Relaxed point defects in Sr2Zr7O16 (R-3)

Each is one defect in a periodic cell, named by the atoms that it adds and removes. Nearby atoms may have rearranged, and its site needn't be the most stable one. Unless it was free, the lattice is the bulk crystal's, which may come from another functional.

Zr in place of one O atom (O47Sr6Zr22, charge +1, atomic moments summing to 0.7 μB), loosely relaxed in r2SCAN:
75
Lattice="-3.2086 -1.8525 -8.9444 9.6257 -5.5574 0 0 -11.1148 0" pbc="T T T"
Sr -3.189 -9.193 -8.916
Sr -0.015 -3.693 -8.933
Sr 2.981 -16.427 -8.77
Zr -3.047 -12.979 -8.84
Sr 3.058 -9.448 -8.8
O 4.503 -7.377 -8.01
O 4.073 -14.468 -7.792
O 1.434 -12.922 -7.808
O 4.128 -11.455 -7.793
O -2.305 -11.378 -7.836
O 0.845 -8.981 -7.801
O -1.759 -7.371 -7.828
O 0.847 -5.883 -7.753
O -2.317 -3.474 -7.805
O 6.414 -14.797 -6.402
O 6.418 -11.119 -6.362
O 3.211 -9.275 -6.372
O 0.008 -3.701 -6.374
O -0.013 -11.126 -6.344
O 3.195 -5.536 -6.333
Zr 4.386 -14.989 -5.872
Zr 0.845 -12.954 -5.863
Zr 7.252 -12.945 -5.891
Zr 4.034 -7.4 -5.946
Zr -2.018 -10.889 -5.836
Zr 4.42 -10.917 -5.834
Zr 1.171 -9.48 -5.847
Zr 1.188 -5.353 -5.808
Zr -2.011 -3.947 -5.845
O 5.55 -5.822 -5.397
O 2.245 -14.501 -5.263
O 5.026 -13.026 -5.265
O 2.365 -11.354 -5.256
O -0.95 -8.934 -5.344
O 5.469 -8.924 -5.315
O 1.826 -7.481 -5.292
O -0.847 -5.793 -5.255
O -1.397 -1.937 -5.287
O 7.759 -16.592 -3.686
O 0.848 -12.747 -3.67
O 7.256 -12.704 -3.685
O 4.616 -11.016 -3.672
O 7.385 -9.591 -3.665
O 0.985 -9.547 -3.683
O 4.067 -7.209 -3.726
O 1.412 -5.505 -3.653
O 4.201 -3.953 -3.653
Zr -1.147 -8.957 -3.199
Zr 8.461 -7.717 -3.161
Zr 5.448 -5.595 -3.219
Zr 5.259 -13.173 -3.068
Zr 2.394 -11.11 -3.087
Zr 5.252 -9.033 -3.101
Zr 2.024 -7.615 -3.097
Zr -0.821 -5.586 -3.069
Zr 2.052 -3.469 -3.085
O 3.22 -12.937 -2.592
O 3.219 -9.257 -2.554
O 0.014 -7.415 -2.513
O 6.476 -7.392 -2.514
O 0.026 -3.748 -2.549
O 6.509 -14.79 -2.405
Zr 7.467 -5.493 -1.499
O 2.349 -7.059 -1.161
O 8.848 -7.1 -1.171
O 5.467 -12.584 -1.129
O 1.835 -11.121 -1.089
O 8.186 -11.132 -1.134
O 5.531 -9.568 -1.15
O 2.398 -3.992 -1.145
O 5.137 -5.545 -1.043
Zr 6.409 -11.083 -0.012
Sr 3.197 -9.251 -0.01
Zr 3.255 -5.547 -0.014
Sr 0.01 -3.713 -0.011

Zr in place of one O atom (O47Sr6Zr22, charge +5, atomic moments summing to 0.8 μB), loosely relaxed in r2SCAN:
75
Lattice="-3.2086 -1.8525 -8.9444 9.6257 -5.5574 0 0 -11.1148 0" pbc="T T T"
Zr -0.031 -7.376 -8.924
Sr -3.205 -5.583 -8.942
Sr -0.025 -3.695 -8.937
Zr -3.065 -12.984 -8.798
Sr 3 -9.572 -8.805
Sr 2.978 -16.432 -8.707
O 4.436 -7.398 -8.122
O 0.85 -8.982 -7.862
O -1.786 -7.399 -7.858
O 4.086 -14.48 -7.819
O 1.426 -12.974 -7.841
O 4.106 -11.481 -7.84
O -2.352 -11.38 -7.827
O -2.312 -3.388 -7.796
O 0.812 -5.851 -7.747
O 6.398 -14.798 -6.382
O -0.051 -11.135 -6.361
O 6.429 -11.096 -6.404
O 3.189 -9.282 -6.447
O 3.168 -5.528 -6.32
O -0.037 -3.665 -6.236
Zr 3.98 -7.422 -6.003
Zr 4.367 -14.947 -5.9
Zr 0.879 -12.928 -5.887
Zr 7.233 -12.946 -5.905
Zr -2.067 -10.889 -5.869
Zr 4.399 -10.922 -5.913
Zr 1.15 -9.468 -5.919
Zr 1.152 -5.363 -5.797
Zr -2.067 -3.934 -5.818
O 5.006 -12.959 -5.353
O -0.935 -8.935 -5.388
O 5.5 -5.863 -5.421
O 2.339 -11.336 -5.268
O 5.434 -8.938 -5.336
O 1.808 -7.49 -5.312
O 2.3 -14.466 -5.223
O -0.897 -5.847 -5.197
O -1.519 -1.829 -5.169
O 4.031 -7.252 -3.784
O 0.79 -12.746 -3.661
O 4.601 -11.022 -3.701
O 0.939 -9.542 -3.699
O 1.446 -5.477 -3.654
O 7.313 -16.124 -3.558
O 4.426 -14.956 -3.615
O 7.208 -12.991 -3.643
O 7.37 -9.613 -3.649
Zr -0.994 -8.924 -3.294
Zr 5.235 -5.685 -3.323
Zr 5.136 -12.951 -3.166
Zr 8.472 -7.809 -3.164
Zr 2.323 -11.104 -3.118
Zr 5.23 -9.06 -3.131
Zr 2.029 -7.599 -3.105
Zr -0.803 -5.571 -3.052
Zr 2.024 -3.456 -3.077
O 3.158 -12.898 -2.57
O 3.195 -9.28 -2.595
O 6.459 -7.333 -2.592
O 0.046 -7.371 -2.537
O 0.03 -3.761 -2.507
Zr 7.308 -5.607 -1.452
O 8.534 -15.127 -1.291
O 5.556 -12.716 -1.209
O 8.181 -11.15 -1.15
O 5.524 -9.615 -1.209
O 8.714 -7.07 -1.173
O 2.411 -7.035 -1.206
O 5.214 -5.391 -1.163
O 2.41 -3.995 -1.162
O 1.678 -11.091 -1.142
Zr 6.411 -11.135 -0.056
Sr 9.606 -12.937 -0.002
Sr 3.16 -9.266 -0.042

Zr in place of one O atom (O47Sr6Zr22, charge -1, atomic moments summing to 0.6 μB), loosely relaxed in r2SCAN:
75
Lattice="-3.2086 -1.8525 -8.9444 9.6257 -5.5574 0 0 -11.1148 0" pbc="T T T"
Zr 3.193 -12.961 -8.943
Sr -3.192 -5.581 -8.938
Zr -3.02 -12.984 -8.807
Sr 3.061 -9.444 -8.811
Sr 3 -16.421 -8.731
O 4.519 -7.402 -7.985
O 4.029 -14.444 -7.759
O 1.408 -12.901 -7.809
O -2.274 -11.39 -7.836
O 4.131 -11.445 -7.803
O 0.851 -8.994 -7.821
O -1.745 -7.362 -7.829
O -2.304 -3.504 -7.791
O 0.863 -5.889 -7.743
O 6.4 -14.791 -6.656
O 3.209 -9.278 -6.369
O 0.012 -3.704 -6.407
O -0.033 -11.116 -6.316
O 6.422 -11.142 -6.34
O 3.212 -5.526 -6.301
Zr 0.818 -12.952 -5.853
Zr 7.197 -13.026 -5.859
Zr 1.17 -9.489 -5.853
Zr 4.04 -7.399 -5.937
Zr 4.481 -15.006 -5.814
Zr 4.426 -10.916 -5.837
Zr -2.063 -10.798 -5.799
Zr 1.201 -5.334 -5.797
Zr -1.999 -3.963 -5.831
O -0.897 -8.874 -5.414
O 5.568 -5.868 -5.44
O 4.98 -13.014 -5.282
O 2.364 -11.371 -5.271
O 5.473 -8.926 -5.316
O 1.832 -7.475 -5.302
O -1.384 -1.956 -5.28
O 2.21 -14.502 -5.249
O -0.837 -5.765 -5.238
O 7.833 -16.633 -3.651
O 0.853 -12.733 -3.655
O 7.227 -12.608 -3.651
O 4.585 -10.994 -3.687
O 0.996 -9.554 -3.71
O 4.078 -7.189 -3.724
O 7.366 -9.58 -3.647
O 1.421 -5.505 -3.648
O 4.119 -4.004 -3.628
Zr 8.365 -14.526 -3.274
Zr 5.525 -5.522 -3.247
Zr 5.292 -13.255 -3.102
Zr 2.408 -11.112 -3.101
Zr 5.247 -9.013 -3.096
Zr 8.449 -7.698 -3.14
Zr 2.012 -7.615 -3.119
Zr -0.833 -5.587 -3.073
Zr 2.046 -3.461 -3.084
O 3.239 -12.94 -2.603
O -0.008 -7.432 -2.588
O 3.209 -9.244 -2.542
O 6.459 -7.378 -2.496
O 0.025 -3.752 -2.547
O 6.499 -14.797 -2.255
Zr 7.511 -5.48 -1.478
O 2.326 -7.049 -1.176
O 5.475 -12.592 -1.129
O 1.846 -11.134 -1.093
O 8.19 -11.138 -1.125
O 5.523 -9.568 -1.149
O 8.857 -7.124 -1.133
O 2.39 -3.98 -1.129
O 5.136 -5.546 -1.035
Sr 0.016 -7.368 -0.067
Sr 3.21 -12.96 -0.003
Sr 3.189 -9.246 -0.002
Zr 3.25 -5.544 -0.007

Zr in place of one O atom (O47Sr6Zr22, charge -3, atomic moments summing to 0.5 μB), loosely relaxed in r2SCAN:
75
Lattice="-3.2086 -1.8525 -8.9444 9.6257 -5.5574 0 0 -11.1148 0" pbc="T T T"
Zr 3.218 -12.962 -8.931
Sr 6.418 -11.152 -8.916
Zr 0.002 -7.441 -8.895
Sr 3.229 -5.555 -8.9
Sr 0.03 -11.094 -8.829
Zr 6.418 -7.402 -8.824
O -2.256 -11.305 -7.902
O 4.526 -7.426 -7.87
O -2.283 -3.499 -7.898
O 4.05 -14.552 -7.821
O 1.441 -12.915 -7.804
O 4.171 -11.528 -7.798
O 0.763 -8.957 -7.756
O -1.75 -7.315 -7.803
O 0.973 -5.896 -7.827
O 3.095 -9.41 -6.687
O 6.407 -14.67 -6.564
O 0.085 -3.756 -6.497
O 6.398 -11.141 -6.353
O 0.025 -11.108 -6.306
O 3.239 -5.59 -6.319
Zr -2.025 -10.753 -5.974
Zr -1.959 -3.939 -5.961
Zr 3.845 -7.601 -5.933
Zr 1.237 -5.355 -5.868
Zr 4.376 -14.979 -5.849
Zr 0.876 -12.977 -5.825
Zr 7.229 -12.923 -5.837
Zr 4.335 -10.906 -5.806
Zr 1.242 -9.518 -5.755
O 2.267 -14.509 -5.268
O 2.366 -11.475 -5.256
O 5.305 -9.116 -5.35
O 1.681 -7.475 -5.331
O -0.823 -5.794 -5.26
O 5.024 -13.045 -5.223
O -1.021 -8.912 -5.207
O 5.589 -5.378 -5.181
O -1.097 -2.036 -5.219
Zr 6.415 -7.363 -4.626
O 7.713 -16.698 -3.666
O 7.237 -12.655 -3.652
O 7.358 -9.407 -3.714
O 4.176 -7.161 -3.725
O 1.424 -5.477 -3.695
O 0.932 -12.765 -3.581
O 4.602 -11.113 -3.587
O 0.862 -9.68 -3.599
O 4.13 -3.935 -3.566
Zr 2.09 -7.698 -3.179
Zr 8.45 -14.631 -3.063
Zr 2.391 -11.059 -3.069
Zr 5.048 -9.138 -3.063
Zr -0.822 -5.582 -3.128
Zr 5.196 -13.143 -3.042
Zr 5.539 -5.431 -2.975
Zr 2.057 -3.489 -3.034
Zr -1.054 -2.081 -2.981
O 0.024 -7.42 -2.656
O 6.454 -14.744 -2.484
O 3.21 -12.931 -2.523
O 0.028 -3.791 -2.475
O 3.128 -9.255 -2.218
O 8.174 -11.187 -1.17
O 2.316 -6.984 -1.199
O 8.765 -15.121 -1.104
O 5.49 -12.642 -1.091
O 1.716 -11.171 -1.09
O 5.589 -9.55 -1.118
O 2.37 -3.971 -1.102
O 8.661 -7.109 -1.043
O 5.047 -5.629 -1.042
Sr 0.038 -7.376 -0.084
Sr 6.403 -7.45 -0.073
Sr 3.222 -12.962 -0.017

One O vacancy (O95Sr12Zr42, charge +2), relaxed in r2SCAN:
149
Lattice="6.4171 -11.1148 0 -3.2086 -9.2623 8.9444 -9.6257 -1.8525 -8.9444" pbc="T T T"
O -5.556 -8.979 -7.823
O -8.75 -3.414 -7.818
O -6.424 -11.126 -6.378
O -3.229 -9.272 -6.417
O -9.612 -5.561 -6.369
O -6.413 -3.712 -6.387
Zr -5.57 -12.956 -5.868
Zr -2.021 -10.922 -5.872
Zr -5.259 -9.483 -5.867
Zr -8.788 -7.406 -5.865
Zr -5.263 -5.394 -5.871
Zr -8.444 -3.917 -5.866
O -4.177 -14.508 -5.291
O -1.395 -13.031 -5.297
O -4.061 -11.357 -5.294
O -7.385 -8.956 -5.285
O -4.623 -7.498 -5.293
O -7.27 -5.814 -5.279
O -2.33 -7.107 -3.765
O -5.026 -16.598 -3.673
O -2.243 -15.131 -3.68
O -5.576 -12.72 -3.685
O 0.845 -12.733 -3.688
O -8.244 -11.038 -3.676
O -1.819 -11.038 -3.686
O -5.45 -9.575 -3.675
O 0.975 -9.576 -3.687
O -8.776 -7.166 -3.672
O -5.034 -5.476 -3.68
O -2.301 -4.01 -3.597
Zr -4.408 -14.608 -3.108
Zr -7.618 -13.157 -3.1
Zr -1.205 -13.171 -3.104
Zr -4.04 -11.105 -3.107
Zr 2.37 -11.143 -3.11
Zr -1.173 -9.052 -3.102
Zr -7.592 -9.049 -3.089
Zr -10.81 -7.6 -3.086
Zr -4.409 -7.581 -3.103
Zr -7.263 -5.557 -3.083
Zr -0.84 -5.549 -3.086
Zr -4.4 -3.493 -3.049
O -6.46 -14.825 -2.597
O -3.218 -12.963 -2.613
O -3.197 -9.221 -2.6
O -6.416 -7.401 -2.591
O -0.017 -7.418 -2.594
O -3.196 -1.836 -2.599
O -0.016 -14.817 -2.544
O -9.614 -9.245 -2.531
O -7.862 -16.703 -1.157
O -4.094 -15.11 -1.152
O -0.926 -12.637 -1.152
O -4.628 -11.12 -1.153
O 1.747 -11.147 -1.156
O -4.109 -7.066 -1.157
O -4.128 -18.172 -1.134
O -1.443 -16.675 -1.12
O -7.298 -12.646 -1.131
O -11.012 -11.138 -1.104
O -7.263 -9.564 -1.134
O -0.896 -9.575 -1.132
O 2.29 -7.141 -1.117
O -1.423 -5.568 -1.148
O -4.1 -3.97 -1.11
O -0.893 -1.537 -1.149
Sr -3.216 -12.959 -0.091
Sr -6.428 -18.537 -0.02
Zr -3.229 -16.652 -0.007
Sr -6.413 -14.822 -0.019
Sr -0.022 -14.797 0.001
Sr -9.615 -12.982 0.005
Sr 3.225 -12.96 -0.016
Zr -12.818 -11.124 0.002
Zr -6.402 -11.109 -0.013
Zr -0.01 -11.125 -0.015
Sr -3.216 -9.263 -0.019
Sr 3.207 -9.288 -0.019
Sr -9.613 -9.249 -0.007
Sr -6.414 -7.388 -0.013
Sr -0.009 -7.416 0.002
Zr 3.2 -5.577 -0.003
Zr -3.203 -5.542 -0.008
Sr 0.008 -3.71 -0.01
O -5.498 -20.703 1.125
O -2.346 -18.188 1.145
O -4.999 -16.641 1.127
O -8.725 -15.166 1.12
O 0.869 -12.666 1.126
O -8.168 -11.103 1.139
O 4.655 -11.087 1.127
O -5.501 -9.577 1.126
O 0.882 -9.604 1.139
O -2.341 -7.095 1.12
O -4.978 -5.529 1.122
O 1.427 -5.545 1.128
O -2.284 -4.028 1.127
O -2.381 -15.032 1.181
O -5.423 -12.655 1.176
O -1.836 -11.206 1.178
O 0 -18.497 2.545
O 3.23 -12.972 2.526
O -3.208 -20.377 2.569
O -6.45 -14.856 2.577
O 0.04 -14.812 2.579
O -3.223 -9.217 2.576
O -0.001 -7.416 2.557
Zr -5.645 -16.717 3.046
Zr 1.259 -13.188 3.044
Zr -5.236 -8.985 3.043
Zr -2.039 -18.752 3.077
Zr 0.881 -16.648 3.076
Zr 4.434 -14.626 3.08
Zr -5.438 -13.152 3.146
Zr -8.815 -11.101 3.073
Zr -2.254 -10.946 3.148
Zr 1.214 -9.055 3.078
Zr -2.029 -7.573 3.074
Zr -1.943 -14.799 3.153
O -4.18 -18.194 3.638
O 2.385 -15.067 3.647
O -3.987 -14.648 3.602
O -1.373 -12.798 3.607
O -4.273 -11.458 3.599
O 1.801 -11.196 3.648
O -7.25 -9.517 3.636
O -4.165 -7.069 3.649
O -1.389 -16.745 3.66
O -7.394 -12.652 3.662
O -0.842 -9.502 3.666
O -1.385 -5.616 3.66
O 0.901 -13.285 5.179
O -4.983 -9.252 5.171
O 0.841 -16.44 5.268
O -2.218 -7.721 5.268
O -1.794 -14.816 5.351
O -2.316 -10.822 5.352
Zr 2.056 -18.338 5.843
Zr 2.353 -14.843 5.84
Zr -1.189 -16.895 5.892
Zr -1.19 -12.778 5.862
Zr -4.375 -11.32 5.856
Zr -0.82 -9.263 5.904
O 3.205 -16.675 6.334
O 0.032 -18.576 6.362
O -3.206 -12.97 6.371
O 0.015 -11.133 6.361
O 2.363 -18.843 7.785
O -0.881 -13.283 7.798

One interstitial O atom (O97Sr12Zr42, charge -2), relaxed in r2SCAN:
151
Lattice="6.4171 -11.1148 0 -3.2086 -9.2623 8.9444 -9.6257 -1.8525 -8.9444" pbc="T T T"
O -5.542 -8.968 -7.814
O -8.773 -3.419 -7.839
O -6.428 -11.105 -6.36
O -3.196 -9.258 -6.372
O -9.623 -5.549 -6.353
O -6.405 -3.635 -6.371
Zr -5.608 -12.953 -5.858
Zr -1.998 -10.956 -5.852
Zr -5.217 -9.481 -5.853
Zr -8.432 -3.876 -5.88
Zr -8.812 -7.401 -5.849
Zr -5.23 -5.381 -5.841
O -4.222 -14.523 -5.282
O -1.659 -13.029 -5.256
O -4.077 -11.34 -5.279
O -7.4 -8.945 -5.28
O -4.607 -7.468 -5.287
O -7.254 -5.8 -5.289
O -4.269 -3.551 -5.193
O -5.03 -16.611 -3.675
O -2.246 -15.16 -3.684
O 0.847 -12.761 -3.737
O -5.571 -12.723 -3.673
O -8.245 -11.046 -3.68
O -1.801 -11.024 -3.655
O -5.446 -9.572 -3.675
O -8.791 -7.161 -3.671
O -2.386 -7.163 -3.671
O -2.215 -3.994 -3.726
O 0.953 -9.533 -3.614
O -5.06 -5.515 -3.623
Zr -1.183 -13.16 -3.159
Zr -4.38 -14.611 -3.106
Zr -7.602 -13.167 -3.07
Zr -4.04 -11.124 -3.072
Zr 2.387 -11.094 -3.072
Zr -7.602 -9.068 -3.069
Zr -1.177 -9.027 -3.098
Zr -10.84 -7.619 -3.106
Zr -4.421 -7.612 -3.093
Zr -7.259 -5.572 -3.097
Zr -0.847 -5.545 -3.148
Zr -4.424 -3.492 -3.078
O -6.415 -14.835 -2.573
O -3.202 -12.974 -2.6
O -9.636 -9.261 -2.561
O -3.208 -9.256 -2.555
O -6.435 -7.422 -2.585
O -0.014 -7.377 -2.578
O -3.216 -1.848 -2.611
O -0.023 -14.82 -2.543
O -4.138 -18.193 -1.151
O -4.061 -15.148 -1.165
O -0.891 -12.606 -1.176
O -11.087 -11.144 -1.159
O -4.119 -7.057 -1.157
O -1.454 -5.571 -1.161
O -7.866 -16.715 -1.148
O -1.441 -16.701 -1.145
O -7.312 -12.636 -1.146
O -4.653 -11.145 -1.15
O 1.792 -11.135 -1.113
O -7.282 -9.587 -1.146
O -0.85 -9.541 -1.139
O 2.282 -7.084 -1.125
O -4.084 -3.981 -1.121
O -0.935 -1.532 -1.122
Sr -6.43 -18.539 0.003
Zr -3.212 -16.681 -0.01
Sr -6.416 -14.872 -0.043
Sr -0.004 -14.81 -0.007
Sr -9.665 -12.983 -0.017
Sr -3.17 -12.994 -0.035
Sr 3.202 -12.962 0.007
Zr -0.007 -11.112 -0.014
Sr 3.207 -9.251 -0.008
Sr -9.674 -9.245 -0.035
Sr -3.169 -9.236 -0.041
Sr -6.415 -7.373 -0.017
Sr -0.006 -7.393 0.001
Zr 3.204 -5.563 0.005
Zr -3.207 -5.548 -0.017
Sr -0.011 -3.712 -0.006
Zr -6.415 -11.12 0.08
O -5.427 -12.867 0.883
O -8.419 -11.098 0.883
O -5.394 -9.394 0.88
O -5.52 -20.692 1.119
O -2.347 -18.238 1.136
O -4.996 -16.661 1.112
O -2.282 -15.155 1.108
O -8.713 -15.143 1.135
O 0.844 -12.67 1.129
O -1.786 -11.087 1.13
O 4.628 -11.072 1.132
O 0.91 -9.574 1.128
O -2.34 -7.104 1.114
O -5.001 -5.511 1.108
O 1.423 -5.531 1.134
O -2.289 -4.027 1.128
O -6.413 -11.117 2.334
O 3.194 -12.96 2.521
O -3.188 -20.447 2.603
O -6.377 -14.775 2.597
O -0.009 -14.824 2.597
O -3.268 -12.99 2.561
O -3.276 -9.254 2.596
O -6.368 -7.464 2.554
O -0.024 -7.406 2.559
Zr -5.398 -12.921 2.908
Zr -8.472 -11.092 2.911
Zr -5.367 -9.336 2.908
Zr -2.049 -18.719 3.105
Zr 0.841 -16.692 3.067
Zr -5.554 -16.628 3.081
Zr -2.046 -14.625 3.072
Zr 4.408 -14.604 3.083
Zr 1.173 -13.188 3.088
Zr -2.353 -11.102 3.099
Zr 1.187 -9.041 3.079
Zr -2.093 -7.611 3.081
O -4.165 -18.232 3.663
O -1.367 -16.771 3.664
O -3.941 -15.275 3.683
O 2.358 -15.027 3.666
O -0.979 -12.644 3.659
O 1.816 -11.187 3.663
O -0.861 -9.517 3.653
O -4.06 -6.89 3.684
O -1.384 -5.621 3.663
O -4.415 -11.192 3.753
O -7.353 -9.344 3.758
O -5.06 -9.176 5.217
O 0.827 -16.415 5.273
O -1.802 -14.737 5.264
O 0.961 -13.285 5.275
O -2.322 -10.88 5.322
O -2.237 -7.744 5.275
Zr 2.012 -18.326 5.795
Zr 2.368 -14.846 5.837
Zr -0.832 -9.284 5.848
Zr -1.213 -16.858 5.855
Zr -1.174 -12.757 5.853
Zr -4.398 -11.337 5.866
O -0.002 -18.506 6.401
O 3.199 -16.681 6.35
O -3.201 -12.973 6.402
O 0.014 -11.12 6.366
O 2.34 -18.833 7.782
O -0.872 -13.284 7.806
Zr 3.195 -20.366 8.93

One Sr vacancy (O96Sr11Zr42, charge -2), loosely relaxed in r2SCAN:
149
Lattice="6.4171 -11.1148 0 -3.2086 -9.2623 8.9444 -9.6257 -1.8525 -8.9444" pbc="T T T"
O -5.545 -8.959 -7.807
O -8.766 -3.423 -7.816
O -3.201 -9.268 -6.39
O -9.623 -5.566 -6.356
O -6.42 -3.723 -6.404
O -6.403 -11.117 -6.347
Zr -8.794 -7.411 -5.858
Zr -5.202 -5.357 -5.856
Zr -8.44 -3.925 -5.851
Zr -5.582 -12.962 -5.849
Zr -2.009 -10.919 -5.844
Zr -5.224 -9.484 -5.849
O -4.177 -14.513 -5.288
O -1.388 -13.055 -5.285
O -4.049 -11.364 -5.282
O -7.395 -8.955 -5.287
O -4.59 -7.486 -5.277
O -7.252 -5.817 -5.282
O -5.038 -16.611 -3.687
O -2.241 -15.172 -3.683
O -5.584 -12.712 -3.68
O 0.858 -12.728 -3.677
O -8.217 -11.046 -3.666
O -1.791 -11.04 -3.677
O -5.442 -9.569 -3.687
O 0.972 -9.586 -3.657
O -8.782 -7.176 -3.669
O -2.365 -7.174 -3.659
O -5.023 -5.493 -3.661
O -2.236 -4.02 -3.669
Zr -4.356 -14.614 -3.066
Zr -7.606 -13.167 -3.087
Zr -1.203 -13.149 -3.066
Zr -4.05 -11.153 -3.062
Zr 2.374 -11.125 -3.076
Zr -7.597 -9.061 -3.075
Zr -1.177 -9.056 -3.085
Zr -10.826 -7.619 -3.079
Zr -4.4 -7.634 -3.082
Zr -7.243 -5.574 -3.088
Zr -0.831 -5.565 -3.095
Zr -4.407 -3.493 -3.083
O -6.405 -14.807 -2.555
O -0.015 -14.828 -2.556
O -3.203 -12.974 -2.64
O -9.632 -9.276 -2.575
O -3.197 -9.28 -2.554
O -6.412 -7.419 -2.598
O 0.003 -7.406 -2.591
O -3.211 -1.86 -2.588
O -4.079 -15.282 -1.214
O -0.768 -12.572 -1.212
O -4.772 -11.06 -1.212
O -4.133 -18.26 -1.124
O -7.829 -16.692 -1.133
O -1.42 -16.724 -1.14
O -7.347 -12.641 -1.138
O -11.065 -11.154 -1.141
O 1.843 -11.12 -1.115
O -7.331 -9.527 -1.121
O -0.852 -9.547 -1.134
O -4.126 -7.101 -1.132
O 2.303 -7.069 -1.136
O -1.441 -5.587 -1.139
O -4.084 -4.01 -1.132
O -0.924 -1.531 -1.136
Sr -6.41 -18.513 0.009
Zr -9.604 -16.661 0
Zr -3.204 -16.678 0
Sr -0.124 -14.753 -0.004
Sr -6.282 -14.746 -0.005
Sr -9.613 -12.973 0.002
Sr 3.194 -12.983 0.004
Zr -6.418 -11.112 0.004
Zr 0.004 -11.118 0
Sr -3.212 -9.409 -0.006
Sr -9.636 -9.272 -0.005
Sr 3.223 -9.254 -0.004
Sr -6.413 -7.411 0.005
Sr -0.007 -7.41 -0.002
Zr -3.228 -5.571 -0.002
Sr -0.001 -3.717 -0.008
Zr -0.002 -0.007 0
O -5.508 -20.717 1.141
O -2.337 -18.292 1.123
O -4.993 -16.658 1.135
O -8.681 -15.141 1.129
O 0.88 -12.675 1.134
O -8.253 -11.072 1.122
O 4.638 -11.092 1.133
O -5.507 -9.577 1.137
O 0.971 -9.548 1.117
O -2.36 -7.135 1.131
O -5 -5.512 1.133
O 1.442 -5.522 1.135
O -2.291 -4.047 1.135
O -2.263 -15.33 1.223
O -5.724 -12.605 1.224
O -1.631 -10.967 1.226
O -6.41 -7.403 2.546
O -0.004 -7.407 2.529
O -3.217 -20.381 2.615
O -6.4 -14.826 2.602
O -0.005 -14.806 2.605
O -3.209 -12.967 2.601
O 3.212 -12.969 2.55
O -3.219 -9.271 2.609
Zr -2.021 -18.742 3.076
Zr -5.578 -16.663 3.089
Zr 0.819 -16.652 3.086
Zr -2.039 -14.616 3.065
Zr 4.407 -14.617 3.089
Zr -5.224 -13.157 3.067
Zr 1.179 -13.177 3.086
Zr -8.804 -11.116 3.079
Zr -2.367 -11.13 3.066
Zr -5.226 -9.06 3.087
Zr 1.201 -9.054 3.071
Zr -2.03 -7.629 3.081
O -4.171 -18.203 3.67
O -1.376 -16.763 3.69
O -4.048 -15.094 3.679
O 2.362 -15.059 3.664
O -7.417 -12.669 3.687
O -0.945 -12.629 3.678
O -4.635 -11.176 3.677
O 1.815 -11.186 3.659
O -7.263 -9.501 3.66
O -0.835 -9.477 3.685
O -4.183 -7.086 3.668
O -1.391 -5.64 3.662
O 0.849 -16.415 5.28
O -1.817 -14.741 5.273
O 0.981 -13.281 5.283
O -2.368 -10.874 5.272
O -5.033 -9.185 5.286
O -2.25 -7.726 5.281
Zr -1.185 -12.754 5.846
Zr -4.413 -11.325 5.845
Zr -0.83 -9.276 5.846
Zr 2.025 -18.305 5.85
Zr -1.197 -16.871 5.853
Zr 2.392 -14.814 5.859
O -0.001 -11.115 6.346
O 0.004 -18.512 6.387
O 3.205 -16.668 6.357
O -3.209 -12.967 6.399
O 2.349 -18.818 7.808
O -0.859 -13.26 7.808
